Relaxed structures from a DFT study of these cases:
- the reaction [C2H3O2]* + Hf(NMe2)4 → NMe2* + [C2H3O2]Hf(NMe2)3* (Hf(NMe2)4 = tetrakis(dimethylamido)hafnium) at a full inhibitor layer of acetic acid (bound by AcOH + OH* → C2H3O2* + H2O; 5.4 per nm²), less one molecule per cell, on amorphous Al2O3 with 7.2 OH per nm²
- tetrakis(dimethylamido)hafnium adsorbed on a full inhibitor layer of acetic acid (bound by AcOH + OH* → C2H3O2* + H2O; 5.4 per nm²), less one molecule per cell, on amorphous Al2O3 with 7.2 OH per nm²
- the reaction O-H* + Hf(NMe2)4 → O-Hf(NMe2)3* + HNMe2 (Hf(NMe2)4 = tetrakis(dimethylamido)hafnium) at a full inhibitor layer of acetic acid (bound by AcOH + OH* → C2H3O2* + H2O; 5.4 per nm²), less one molecule per cell, on amorphous Al2O3 with 7.2 OH per nm²
- the reaction O-H* + Hf(NMe2)4 → O-Hf(NMe2)3* + HNMe2 (Hf(NMe2)4 = tetrakis(dimethylamido)hafnium) at a full inhibitor layer of acetic acid (bound by AcOH + OH* → C2H3O2* + H2O; 5.4 per nm²) on amorphous Al2O3 with 7.2 OH per nm²
- tetrakis(dimethylamido)hafnium adsorbed on a full inhibitor layer of acetic acid (bound by AcOH + OH* → C2H3O2* + H2O; 5.4 per nm²) on amorphous Al2O3 with 7.2 OH per nm²

They can include metastable forms and reference structures, such as a clean host or a free molecule. Learned potentials proposed many of the starting structures, and made any amorphous part.

A slab (Al36C20H50HfN4O67), relaxed in r2SCAN+rVV10 with the first 52 atoms held:
178
Lattice="10.3634 0 0 -0.0736 10.699 0 0 0 32.5" pbc="T T F"
H 0.559 4.656 6
H 9.607 0.713 6.199
H 5.632 10.403 6.731
O 0.467 5.129 6.829
O 9.748 10.666 6.761
H 9.216 6.821 7.071
O 5.081 10.394 7.52
H 5.85 3.325 7.611
H 1.074 0.032 7.696
O 8.667 6.339 7.703
O 9.895 2.857 7.856
O 7.309 9.059 7.923
O 7.394 1.112 8.008
O 5.21 2.731 8.013
O 2.407 3.369 8.13
Al 9.449 4.684 8.081
Al 1.776 5.05 8.104
O 2.843 6.349 8.106
Al 8.641 10.293 8.097
O 1.708 0.529 8.281
Al 1.059 2.227 8.485
Al 5.694 1.061 8.626
O 7.882 4.029 8.639
O 9.609 8.793 8.656
Al 8.473 2.212 8.85
Al 5.698 9.097 8.78
Al 8.071 7.672 8.858
O 3.776 9.044 9.201
Al 3.864 3.176 9.336
O 0.419 4.942 9.326
O 9.387 0.712 9.424
Al 3.141 7.388 9.432
O 4.031 1.361 9.509
O 6.329 7.542 9.528
Al 2.936 10.63 9.5
O 5.972 10.427 9.972
Al 6.879 4.149 10.114
O 0.801 2.328 10.245
O 5.134 4.168 10.174
Al 10.305 8.272 10.16
O 1.593 7.613 10.329
O 9.011 7.104 10.36
O 7.605 2.534 10.503
O 2.728 4.054 10.619
Al 0.226 0.58 10.739
O 4.096 6.629 10.674
Al 0.954 4.024 10.781
O 1.936 10.629 10.955
O 7.274 5.504 11.122
Al 5.875 6.843 11.183
O 9.971 9.604 11.252
Al 4.009 4.947 11.604
Al 5.898 10.141 11.626
Al 8.889 5.904 11.678
O 10.043 4.524 11.912
Al 8.073 1.89 12.083
Al 2.004 7.335 12.11
O 6.405 8.497 12.136
O 9.739 1.28 12.238
O 6.912 0.633 12.527
O 2.44 5.683 12.544
O 5.28 5.947 12.636
O 4.46 10.625 12.569
Al 2.579 10.471 12.671
O 0.352 7.511 12.774
O 4.436 3.63 12.858
Al 10.071 9.152 12.933
O 2.904 8.616 13.02
O 7.714 3.244 13.15
O 2.339 1.49 13.256
O 8.594 5.923 13.422
O 0.893 10.251 13.569
Al 0.46 1.274 13.705
Al 6.061 3.556 13.681
Al 9.501 4.308 13.788
Al 5.646 0.486 13.919
Al 6.95 8.616 13.878
O 8.716 8.584 13.92
Al 3.549 2.524 14.014
O 0.184 2.914 14.251
Al 2.126 5.416 14.264
Al 5.103 6.18 14.351
Al 9.679 6.967 14.449
O 5.326 2.091 14.462
O 0.431 5.531 14.601
O 5.482 7.895 14.6
Al 3.655 8.342 14.655
O 3.42 6.511 14.834
O 6.785 10.186 14.776
O 2.725 3.858 14.894
O 6.117 4.857 14.927
O 4.136 10.277 15.077
O 9.546 0.918 15.288
O 8.713 3.961 15.505
H 2.076 3.521 15.569
O 0.393 8.013 15.564
O 3.236 1.449 15.763
O 8.396 6.677 15.826
Al 8.138 0.051 15.852
Al 9.8 2.621 15.923
C 3.711 0.344 16.033
Al 7.538 5.125 15.976
O 2.468 8.651 15.988
C 1.28 8.383 16.357
O 1.033 3.019 16.741
H 8.552 7.098 16.708
O 7.193 1.217 16.898
O 8.377 9.472 17.012
O 5.469 6.515 17.217
H 3.597 3.4 17.295
C 3.768 10.645 17.457
O 8.936 2.395 17.6
H 4.072 9.613 17.585
O 6.985 4.943 17.657
C 7.773 1.966 17.769
C 0.964 8.602 17.797
H 4.599 0.613 17.88
C 1.621 2.895 17.896
H 2.671 4.756 17.917
H 0.553 9.612 17.888
H 2.911 0.152 17.985
C 6.034 5.773 18.02
C 7.86 8.776 17.987
C 2.88 3.693 18.065
H 0.192 7.917 18.137
H 0.179 5.505 18.279
O 8.296 7.659 18.255
H 1.861 8.53 18.408
H 6.423 10.318 18.485
H 5.861 8.634 18.581
O 1.19 2.15 18.783
H 6.001 2.563 18.761
C 6.698 9.309 18.769
C 7.025 2.287 19.015
H 9.446 4.323 19.001
H 3.29 3.528 19.059
C 10.119 5.148 19.24
H 0.221 0.261 19.469
C 5.717 5.761 19.484
H 6.984 1.391 19.639
H 7.516 3.08 19.569
H 9.515 5.978 19.634
H 2.205 6.203 19.619
H 4.864 6.398 19.704
H 8.858 0.096 19.781
H 5.517 4.744 19.825
H 6.93 9.257 19.833
H 6.6 6.114 20.024
N 0.781 4.731 20.167
C 9.843 0.221 20.264
H 4.253 0.883 20.272
H 2.56 0.363 20.373
C 1.656 5.827 20.502
C 3.358 0.871 20.923
H 1.104 6.688 20.918
H 9.94 10.002 20.854
Hf 1.021 2.871 21.039
N 9.894 1.411 21.08
H 2.397 5.525 21.248
N 2.955 2.2 21.315
H 4.921 2.978 21.475
H 7.883 1.214 21.729
H 3.613 0.244 21.792
C 8.904 1.319 22.136
C 3.998 2.853 22.07
H 3.676 3.841 22.404
H 10.083 5.353 22.499
H 9.07 0.441 22.781
H 8.921 2.209 22.765
N 0.759 3.589 22.94
H 4.282 2.276 22.965
C 0.04 4.769 23.363
H 1.695 1.899 23.767
H 9.505 4.51 23.948
H 0.657 5.415 24.009
C 1.157 2.795 24.085
H 0.287 2.471 24.679
H 1.815 3.36 24.764

A slab (Al36C20H50HfN4O67), relaxed in r2SCAN+rVV10 with the first 52 atoms held:
178
Lattice="10.3634 0 0 -0.0736 10.699 0 0 0 32.5" pbc="T T F"
H 0.559 4.656 6
H 9.607 0.713 6.199
H 5.632 10.403 6.731
O 0.467 5.129 6.829
O 9.748 10.666 6.761
H 9.216 6.821 7.071
O 5.081 10.394 7.52
H 5.85 3.325 7.611
H 1.074 0.032 7.696
O 8.667 6.339 7.703
O 9.895 2.857 7.856
O 7.309 9.059 7.923
O 7.394 1.112 8.008
O 5.21 2.731 8.013
O 2.407 3.369 8.13
Al 9.449 4.684 8.081
Al 1.776 5.05 8.104
O 2.843 6.349 8.106
Al 8.641 10.293 8.097
O 1.708 0.529 8.281
Al 1.059 2.227 8.485
Al 5.694 1.061 8.626
O 7.882 4.029 8.639
O 9.609 8.793 8.656
Al 8.473 2.212 8.85
Al 5.698 9.097 8.78
Al 8.071 7.672 8.858
O 3.776 9.044 9.201
Al 3.864 3.176 9.336
O 0.419 4.942 9.326
O 9.387 0.712 9.424
Al 3.141 7.388 9.432
O 4.031 1.361 9.509
O 6.329 7.542 9.528
Al 2.936 10.63 9.5
O 5.972 10.427 9.972
Al 6.879 4.149 10.114
O 0.801 2.328 10.245
O 5.134 4.168 10.174
Al 10.305 8.272 10.16
O 1.593 7.613 10.329
O 9.011 7.104 10.36
O 7.605 2.534 10.503
O 2.728 4.054 10.619
Al 0.226 0.58 10.739
O 4.096 6.629 10.674
Al 0.954 4.024 10.781
O 1.936 10.629 10.955
O 7.274 5.504 11.122
Al 5.875 6.843 11.183
O 9.971 9.604 11.252
Al 4.009 4.947 11.604
Al 5.889 10.15 11.631
Al 8.892 5.905 11.667
O 10.041 4.529 11.904
Al 8.07 1.898 12.087
Al 2.003 7.336 12.122
O 6.381 8.493 12.139
O 9.734 1.286 12.228
O 6.909 0.638 12.53
O 2.448 5.684 12.56
O 5.291 5.938 12.62
O 4.464 10.618 12.601
O 0.333 7.505 12.746
Al 2.576 10.479 12.687
O 4.425 3.652 12.91
Al 10.075 9.153 12.929
O 7.699 3.258 13.148
O 2.899 8.612 13.058
O 2.354 1.49 13.298
O 8.584 5.927 13.407
O 0.892 10.261 13.539
Al 0.448 1.277 13.708
Al 6.06 3.569 13.713
Al 9.497 4.313 13.773
Al 5.664 0.486 13.94
Al 6.933 8.601 13.867
O 8.707 8.596 13.918
Al 3.547 2.526 14.08
O 0.17 2.926 14.222
Al 2.124 5.392 14.282
Al 5.074 6.175 14.309
Al 9.673 6.965 14.415
O 5.35 2.094 14.489
O 0.423 5.541 14.59
O 5.49 7.864 14.645
Al 3.65 8.367 14.706
O 6.796 10.161 14.77
O 3.416 6.51 14.85
O 2.717 3.855 14.951
O 6.098 4.896 14.971
O 4.135 10.27 15.134
O 9.549 0.919 15.218
O 0.442 8.062 15.414
O 8.708 3.986 15.483
H 2.07 3.539 15.653
O 3.299 1.474 15.83
O 8.371 6.707 15.818
Al 8.188 10.586 15.792
Al 9.781 2.622 15.901
Al 7.554 5.141 15.991
C 3.775 0.373 16.106
O 2.468 8.59 16.071
C 1.342 8.025 16.283
H 8.27 7.506 16.381
O 0.966 3.02 16.725
O 8.418 9.127 16.817
O 7.397 0.844 17.072
H 5.751 2.833 17.067
H 4.479 4.038 17.198
C 3.905 10.679 17.525
O 8.917 2.384 17.572
H 1.864 6.489 17.626
C 1.151 7.32 17.574
O 7.075 5.047 17.668
H 0.145 6.919 17.665
H 4.93 10.33 17.657
C 5.237 3.493 17.766
H 3.242 9.857 17.786
C 7.98 1.625 17.907
C 1.483 3.311 17.915
H 6.012 7.246 17.893
H 4.453 8.075 17.874
O 2.217 4.273 18.046
H 4.494 6.323 17.956
C 8.995 9.307 18.006
H 3.774 0.832 18.167
O 9.768 10.229 18.197
C 5.005 7.237 18.318
C 6.167 4.474 18.407
H 1.379 7.99 18.405
H 4.718 2.927 18.535
H 0.984 1.367 18.713
H 8.448 7.329 18.683
C 1.156 2.387 19.051
C 8.556 8.347 19.06
C 7.529 1.591 19.326
H 6.5 1.25 19.406
H 7.559 8.654 19.401
H 0.232 2.733 19.517
H 8.495 4.582 19.542
O 6.08 4.735 19.607
H 8.17 0.864 19.836
H 1.947 2.44 19.797
H 7.666 2.554 19.811
N 5.04 7.326 19.752
H 9.957 5.518 19.864
H 9.232 8.36 19.91
H 3.327 8.58 19.862
H 2.98 6.844 20.031
C 9.084 5.03 20.338
C 3.716 7.629 20.27
H 5.811 9.515 20.905
H 9.5 4.22 20.963
N 8.315 5.967 21.123
Hf 6.269 6.398 21.186
H 3.744 7.742 21.357
H 10.065 7.073 21.592
H 6.651 3.574 22.014
C 6.071 9.464 21.966
C 9.21 6.58 22.09
H 6.981 10.067 22.131
H 4.963 3.066 22.207
N 6.251 8.089 22.371
N 5.334 5.137 22.491
H 5.267 9.956 22.538
C 5.739 3.751 22.59
H 8.698 7.331 22.689
H 9.646 5.834 22.774
H 3.291 4.851 22.986
C 4.179 5.415 23.313
H 3.932 6.478 23.282
H 5.944 3.461 23.632
C 6.48 8.015 23.801
H 6.595 6.977 24.121
H 7.385 8.564 24.106
H 4.361 5.148 24.366
H 5.64 8.451 24.365

A slab (Al36C20H50HfN4O67), relaxed in r2SCAN+rVV10 with the first 52 atoms held:
178
Lattice="10.3634 0 0 -0.0736 10.699 0 0 0 32.5" pbc="T T F"
H 0.559 4.656 6
H 9.607 0.713 6.199
H 5.632 10.403 6.731
O 0.467 5.129 6.829
O 9.748 10.666 6.761
H 9.216 6.821 7.071
O 5.081 10.394 7.52
H 5.85 3.325 7.611
H 1.074 0.032 7.696
O 8.667 6.339 7.703
O 9.895 2.857 7.856
O 7.309 9.059 7.923
O 7.394 1.112 8.008
O 5.21 2.731 8.013
O 2.407 3.369 8.13
Al 9.449 4.684 8.081
Al 1.776 5.05 8.104
O 2.843 6.349 8.106
Al 8.641 10.293 8.097
O 1.708 0.529 8.281
Al 1.059 2.227 8.485
Al 5.694 1.061 8.626
O 7.882 4.029 8.639
O 9.609 8.793 8.656
Al 8.473 2.212 8.85
Al 5.698 9.097 8.78
Al 8.071 7.672 8.858
O 3.776 9.044 9.201
Al 3.864 3.176 9.336
O 0.419 4.942 9.326
O 9.387 0.712 9.424
Al 3.141 7.388 9.432
O 4.031 1.361 9.509
O 6.329 7.542 9.528
Al 2.936 10.63 9.5
O 5.972 10.427 9.972
Al 6.879 4.149 10.114
O 0.801 2.328 10.245
O 5.134 4.168 10.174
Al 10.305 8.272 10.16
O 1.593 7.613 10.329
O 9.011 7.104 10.36
O 7.605 2.534 10.503
O 2.728 4.054 10.619
Al 0.226 0.58 10.739
O 4.096 6.629 10.674
Al 0.954 4.024 10.781
O 1.936 10.629 10.955
O 7.274 5.504 11.122
Al 5.875 6.843 11.183
O 9.971 9.604 11.252
Al 4.009 4.947 11.604
Al 5.907 10.136 11.622
Al 8.887 5.907 11.675
O 10.043 4.533 11.91
Al 8.077 1.893 12.082
Al 2.006 7.325 12.111
O 6.417 8.489 12.126
O 9.745 1.288 12.233
O 6.916 0.634 12.519
O 2.434 5.669 12.554
O 5.282 5.937 12.634
O 4.465 10.624 12.551
Al 2.585 10.474 12.674
O 0.361 7.514 12.784
O 4.414 3.637 12.886
Al 10.082 9.154 12.928
O 2.911 8.614 12.999
O 7.708 3.248 13.144
O 2.356 1.484 13.31
O 8.599 5.937 13.421
O 0.896 10.257 13.561
Al 0.458 1.283 13.708
Al 6.055 3.552 13.675
Al 9.508 4.325 13.781
Al 5.648 0.477 13.906
Al 6.957 8.595 13.868
O 8.729 8.598 13.921
Al 3.557 2.525 14.063
O 0.19 2.938 14.237
Al 2.125 5.398 14.28
Al 5.098 6.171 14.353
O 5.334 2.082 14.463
Al 9.677 6.981 14.459
O 0.43 5.543 14.618
O 5.482 7.884 14.573
Al 3.667 8.343 14.625
O 6.789 10.164 14.748
O 3.415 6.51 14.828
O 6.106 4.843 14.927
O 2.728 3.848 14.97
O 4.153 10.263 15.035
O 9.524 0.945 15.217
O 8.709 3.984 15.495
H 2.086 3.51 15.647
O 0.377 8.007 15.612
Al 8.176 0.009 15.784
O 8.343 6.709 15.804
O 3.315 1.4 15.877
Al 9.771 2.622 15.897
O 2.463 8.678 15.931
Al 7.527 5.142 15.96
C 3.808 0.287 16.065
C 1.313 8.349 16.359
H 8.375 7.183 16.671
O 0.958 2.919 16.786
O 7.181 1.08 16.882
O 8.51 9.428 16.89
O 5.429 6.571 17.118
C 3.997 10.488 17.446
H 4.329 9.453 17.457
O 8.806 2.429 17.568
O 6.969 5.047 17.649
C 7.662 1.942 17.698
H 3.234 3.519 17.704
H 4.865 0.427 17.843
C 1.479 2.273 17.811
C 1.116 8.45 17.835
C 6.013 5.894 17.959
C 8.416 8.951 18.092
H 0.822 9.48 18.063
H 3.108 10.63 18.061
O 1.041 1.212 18.233
H 0.34 7.767 18.173
O 8.259 7.748 18.284
H 2.055 8.251 18.345
H 5.852 2.749 18.412
C 2.647 2.975 18.445
H 0.283 4.996 18.593
C 6.778 2.352 18.832
H 9.3 0.034 18.983
H 3.266 2.258 18.981
H 2.254 3.689 19.177
C 8.55 9.914 19.234
H 6.516 1.48 19.433
H 7.251 3.114 19.443
C 5.689 5.957 19.422
H 2.327 6.091 19.508
H 7.564 10.328 19.453
C 10.216 5.031 19.608
H 4.973 6.751 19.62
H 9.556 4.167 19.705
H 5.267 5.001 19.739
H 9.596 5.938 19.659
H 6.608 6.12 19.986
H 8.894 9.388 20.121
H 0.165 1.787 20.533
C 1.799 6.124 20.475
H 1.279 7.095 20.524
N 0.881 5.017 20.632
H 8.786 1.774 20.805
H 4.587 2.983 20.805
H 3.352 0.812 20.922
C 9.756 1.633 21.303
H 2.556 6.125 21.268
H 9.823 0.577 21.608
C 4.149 3.222 21.789
C 2.986 1.141 21.91
H 4.058 4.312 21.851
N 2.871 2.579 21.988
H 2.019 0.663 22.078
Hf 1.176 3.714 22.184
N 9.924 2.532 22.426
H 4.884 2.915 22.549
H 3.689 0.751 22.661
H 7.903 2.538 23.036
H 0.043 6.277 23.182
C 8.912 2.356 23.437
H 8.917 1.333 23.843
N 1.466 4.873 23.829
C 0.741 6.115 24.008
H 1.42 6.981 24.047
H 9.077 3.048 24.264
H 2.979 3.727 24.718
C 2.427 4.653 24.888
H 0.161 6.116 24.943
H 3.155 5.476 24.953
H 1.938 4.579 25.871

A slab (Al36C12H26O67), relaxed in r2SCAN+rVV10 with the first 52 atoms held:
141
Lattice="10.3634 0 0 -0.0736 10.699 0 0 0 27.5" pbc="T T F"
H 0.559 4.656 6
H 9.607 0.713 6.199
H 5.632 10.403 6.731
O 0.467 5.129 6.829
O 9.748 10.666 6.761
H 9.216 6.821 7.071
O 5.081 10.394 7.52
H 5.85 3.325 7.611
H 1.074 0.032 7.696
O 8.667 6.339 7.703
O 9.895 2.857 7.856
O 7.309 9.059 7.923
O 7.394 1.112 8.008
O 5.21 2.731 8.013
O 2.407 3.369 8.13
Al 9.449 4.684 8.081
Al 1.776 5.05 8.104
O 2.843 6.349 8.106
Al 8.641 10.293 8.097
O 1.708 0.529 8.281
Al 1.059 2.227 8.485
Al 5.694 1.061 8.626
O 7.882 4.029 8.639
O 9.609 8.793 8.656
Al 8.473 2.212 8.85
Al 5.698 9.097 8.78
Al 8.071 7.672 8.858
O 3.776 9.044 9.201
Al 3.864 3.176 9.336
O 0.419 4.942 9.326
O 9.387 0.712 9.424
Al 3.141 7.388 9.432
O 4.031 1.361 9.509
O 6.329 7.542 9.528
Al 2.936 10.63 9.5
O 5.972 10.427 9.972
Al 6.879 4.149 10.114
O 0.801 2.328 10.245
O 5.134 4.168 10.174
Al 10.305 8.272 10.16
O 1.593 7.613 10.329
O 9.011 7.104 10.36
O 7.605 2.534 10.503
O 2.728 4.054 10.619
Al 0.226 0.58 10.739
O 4.096 6.629 10.674
Al 0.954 4.024 10.781
O 1.936 10.629 10.955
O 7.274 5.504 11.122
Al 5.875 6.843 11.183
O 9.971 9.604 11.252
Al 4.009 4.947 11.604
Al 5.908 10.136 11.624
Al 8.887 5.908 11.674
O 10.042 4.534 11.909
Al 8.076 1.893 12.083
Al 2.006 7.327 12.113
O 6.418 8.489 12.128
O 9.745 1.289 12.232
O 6.919 0.631 12.524
O 2.436 5.67 12.553
O 5.283 5.937 12.631
O 4.467 10.622 12.556
Al 2.585 10.475 12.676
O 0.359 7.516 12.784
O 4.413 3.639 12.889
Al 10.082 9.156 12.93
O 2.91 8.614 13.005
O 7.705 3.249 13.143
O 2.357 1.484 13.311
O 8.598 5.939 13.42
O 0.896 10.259 13.56
Al 0.457 1.284 13.707
Al 6.055 3.554 13.677
Al 9.508 4.327 13.78
Al 5.65 0.475 13.912
Al 6.959 8.596 13.87
O 8.731 8.599 13.927
Al 3.558 2.524 14.065
O 0.192 2.94 14.234
Al 2.126 5.397 14.279
Al 5.096 6.172 14.347
O 5.335 2.082 14.464
Al 9.678 6.981 14.458
O 0.43 5.543 14.612
O 5.481 7.884 14.575
Al 3.668 8.345 14.632
O 3.415 6.509 14.828
O 6.79 10.162 14.758
O 6.104 4.848 14.927
O 2.728 3.848 14.972
O 4.148 10.268 15.043
O 9.519 0.947 15.206
O 8.707 3.986 15.49
O 0.394 8 15.605
H 2.09 3.511 15.651
Al 8.183 0.005 15.792
O 8.344 6.709 15.808
O 3.318 1.41 15.882
Al 9.769 2.622 15.889
Al 7.525 5.142 15.962
O 2.475 8.666 15.952
C 3.805 0.295 16.071
C 1.333 8.296 16.368
H 8.381 7.184 16.675
O 0.946 2.921 16.796
O 7.19 1.068 16.901
O 8.544 9.437 16.905
O 5.438 6.577 17.14
H 4.337 9.471 17.469
C 3.991 10.501 17.454
O 8.819 2.425 17.56
O 6.956 5.023 17.648
C 7.685 1.926 17.714
C 1.437 2.258 17.825
H 3.246 3.411 17.823
H 4.847 0.452 17.856
C 1.151 8.289 17.851
C 6.002 5.867 17.967
H 0.352 7.614 18.145
C 8.46 8.951 18.105
H 3.095 10.633 18.06
O 1.04 1.159 18.177
H 0.892 9.309 18.155
O 8.296 7.748 18.29
H 2.091 8.026 18.333
H 5.906 2.737 18.495
C 2.533 3.003 18.542
C 6.837 2.317 18.88
H 9.34 0.036 19.006
H 2.088 3.847 19.075
H 3.035 2.353 19.254
C 8.605 9.905 19.256
C 5.663 5.899 19.429
H 6.58 1.433 19.464
H 7.341 3.056 19.493
H 7.614 10.299 19.493
H 4.847 6.591 19.616
H 5.392 4.899 19.773
H 6.552 6.207 19.982
H 8.967 9.371 20.131

A slab (Al36C20H50HfN4O67), relaxed in r2SCAN+rVV10 with the first 52 atoms held:
178
Lattice="10.3634 0 0 -0.0736 10.699 0 0 0 32.5" pbc="T T F"
H 0.559 4.656 6
H 9.607 0.713 6.199
H 5.632 10.403 6.731
O 0.467 5.129 6.829
O 9.748 10.666 6.761
H 9.216 6.821 7.071
O 5.081 10.394 7.52
H 5.85 3.325 7.611
H 1.074 0.032 7.696
O 8.667 6.339 7.703
O 9.895 2.857 7.856
O 7.309 9.059 7.923
O 7.394 1.112 8.008
O 5.21 2.731 8.013
O 2.407 3.369 8.13
Al 9.449 4.684 8.081
Al 1.776 5.05 8.104
O 2.843 6.349 8.106
Al 8.641 10.293 8.097
O 1.708 0.529 8.281
Al 1.059 2.227 8.485
Al 5.694 1.061 8.626
O 7.882 4.029 8.639
O 9.609 8.793 8.656
Al 8.473 2.212 8.85
Al 5.698 9.097 8.78
Al 8.071 7.672 8.858
O 3.776 9.044 9.201
Al 3.864 3.176 9.336
O 0.419 4.942 9.326
O 9.387 0.712 9.424
Al 3.141 7.388 9.432
O 4.031 1.361 9.509
O 6.329 7.542 9.528
Al 2.936 10.63 9.5
O 5.972 10.427 9.972
Al 6.879 4.149 10.114
O 0.801 2.328 10.245
O 5.134 4.168 10.174
Al 10.305 8.272 10.16
O 1.593 7.613 10.329
O 9.011 7.104 10.36
O 7.605 2.534 10.503
O 2.728 4.054 10.619
Al 0.226 0.58 10.739
O 4.096 6.629 10.674
Al 0.954 4.024 10.781
O 1.936 10.629 10.955
O 7.274 5.504 11.122
Al 5.875 6.843 11.183
O 9.971 9.604 11.252
Al 4.009 4.947 11.604
Al 5.902 10.152 11.623
Al 8.884 5.887 11.668
O 10.022 4.532 11.904
Al 8.076 1.908 12.094
Al 2.069 7.322 12.084
O 6.387 8.491 12.128
O 9.737 1.282 12.226
O 6.914 0.648 12.521
O 2.44 5.661 12.545
O 4.463 10.633 12.548
O 5.301 5.933 12.63
O 0.392 7.535 12.7
Al 2.588 10.482 12.685
O 4.425 3.66 12.93
Al 10.084 9.19 12.918
O 2.931 8.6 13.013
O 7.708 3.27 13.18
O 2.348 1.494 13.318
O 8.595 5.962 13.46
O 0.907 10.267 13.541
Al 0.432 1.285 13.719
Al 6.054 3.547 13.763
Al 5.657 0.452 13.921
Al 9.363 4.293 13.877
O 8.735 8.531 13.872
Al 6.952 8.568 13.852
Al 3.56 2.511 14.075
O 0.09 2.929 14.242
Al 9.875 6.971 14.197
Al 2.151 5.332 14.268
Al 5.133 6.118 14.348
O 5.319 2.05 14.473
O 0.442 5.509 14.585
O 5.531 7.818 14.636
Al 3.694 8.318 14.642
O 6.81 10.134 14.732
O 3.442 6.467 14.804
O 2.7 3.795 14.977
O 6.107 4.833 15.041
O 4.158 10.193 15.008
O 9.5 0.89 15.156
O 0.433 8.017 15.365
H 2.028 3.456 15.649
O 8.623 3.948 15.622
Al 8.223 10.476 15.751
O 3.31 1.286 15.933
Al 9.724 2.556 15.912
O 2.467 8.571 15.973
C 3.835 0.19 16.083
C 1.383 7.942 16.187
Al 7.195 4.501 16.522
O 8.478 8.92 16.569
O 0.965 2.846 16.673
O 6.066 3.177 17.104
O 7.569 0.589 17.206
H 3.981 5.695 17.283
H 1.94 6.233 17.275
H 5.503 6.632 17.277
C 1.261 7.084 17.381
H 4.365 9.275 17.365
C 4.141 10.335 17.411
H 0.251 6.702 17.472
O 9.029 2.195 17.638
C 9.27 9.049 17.611
H 5.132 0.159 17.7
O 10.132 9.928 17.652
C 4.583 6.436 17.832
H 3.993 7.365 17.842
H 3.894 2.227 17.93
C 1.433 3.08 17.89
O 7.421 5.486 17.898
C 8.273 1.273 18.027
O 2.033 4.11 18.125
H 3.372 10.539 18.153
H 1.571 7.623 18.276
C 5.838 3.002 18.353
H 8.669 7.154 18.372
H 1.059 1.032 18.489
C 8.965 8.14 18.734
C 4.499 2.521 18.777
C 1.239 2.01 18.929
H 10.199 5.593 19.099
O 6.697 3.233 19.234
N 4.887 6.004 19.175
H 8.072 8.529 19.224
H 4.019 3.363 19.282
C 8.213 0.902 19.467
H 4.605 1.717 19.506
H 0.363 2.27 19.526
H 9.772 8.107 19.46
H 8.939 0.097 19.609
H 2.094 2.002 19.601
H 8.907 3.788 19.614
H 2.852 5.617 19.605
H 7.226 0.524 19.725
Hf 6.724 5.404 19.882
H 5.641 8.342 19.928
C 3.714 6.151 20.018
H 8.476 1.73 20.112
C 10.211 5.241 20.125
H 3.426 7.215 20.112
H 0.751 4.642 20.274
N 8.993 4.462 20.374
H 10.246 6.097 20.798
C 6.272 8.365 20.819
H 6.879 9.286 20.794
N 7.101 7.185 20.899
H 3.908 5.769 21.018
H 6.101 2.412 21.211
C 9.112 3.73 21.642
H 10.024 3.118 21.67
N 6.005 4.468 21.656
H 5.612 8.469 21.7
H 8.237 3.107 21.802
H 8.778 8.136 21.788
C 5.744 3.086 21.987
C 8.037 7.339 21.985
H 4.666 2.892 22.133
H 8.582 6.414 22.174
H 9.162 4.442 22.466
H 5.665 6.32 22.614
C 5.603 5.252 22.812
H 6.227 2.799 22.939
H 7.534 7.612 22.927
H 4.564 5.026 23.111
H 6.226 5.028 23.695
